Relaxed structures: Rb2FBr

A uniaxial stress strained Rb2FBr along [100]. Positive strain is tensile. Indices refer to the conventional cell of the ordered crystal (P4/mbm). The atoms and the rest of the lattice relaxed, so that the only stress is the imposed one.

Rb2FBr (P4/mbm), -1% uniaxial strain along [100], relaxed in PBE:
{"group": "Pbam", "cell": {"a": 8.027, "b": 8.124, "c": 3.94}, "sites": [["Br", "2a", 0, 0, 0], ["F", "2c", 0, 0.5, 0], ["Rb", "4h", 0.1683, 0.3318, 0.5]]}

Rb2FBr (P4/mbm), -0.5% uniaxial strain along [100], relaxed in PBE:
{"group": "Pbam", "cell": {"a": 8.068, "b": 8.116, "c": 3.938}, "sites": [["Br", "2a", 0, 0, 0], ["F", "2c", 0, 0.5, 0], ["Rb", "4h", 0.168, 0.332, 0.5]]}

Rb2FBr (P4/mbm), +0.5% uniaxial strain along [100], relaxed in PBE:
{"group": "Pbam", "cell": {"a": 8.1, "b": 8.149, "c": 3.936}, "sites": [["Br", "2a", 0, 0, 0], ["F", "2c", 0, 0.5, 0], ["Rb", "4h", 0.1676, 0.6675, 0.5]]}

Rb2FBr (P4/mbm), +1% uniaxial strain along [100], relaxed in PBE:
{"group": "Pbam", "cell": {"a": 8.093, "b": 8.189, "c": 3.934}, "sites": [["Br", "2a", 0, 0, 0], ["F", "2c", 0, 0.5, 0], ["Rb", "4h", 0.1674, 0.6672, 0.5]]}

Rb2FBr (P4/mbm), +1% uniaxial strain along [100], other dimensions held, relaxed in PBE:
{"group": "Pbam", "cell": {"a": 8.108, "b": 8.189, "c": 3.937}, "sites": [["Br", "2a", 0, 0, 0], ["F", "2c", 0, 0.5, 0], ["Rb", "4h", 0.1673, 0.667, 0.5]]}
